Relaxed crystal structures

LaZrBi (I4/mmm), relaxed in PBEsol:
{"group": "I4/mmm", "cell": {"a": 4.4, "c": 17.517}, "sites": [["Zr", "4c", 0, 0.5, 0], ["La", "4e", 0, 0, 0.1773], ["Bi", "4e", 0, 0, 0.3752]]}

LaRhBi (Pnma), relaxed in PBEsol:
{"group": "Pnma", "cell": {"a": 7.489, "b": 4.781, "c": 7.988}, "sites": [["La", "4c", 0.0189, 0.25, 0.6943], ["Rh", "4c", 0.2893, 0.25, 0.4201], ["Bi", "4c", 0.1779, 0.25, 0.0893]]}
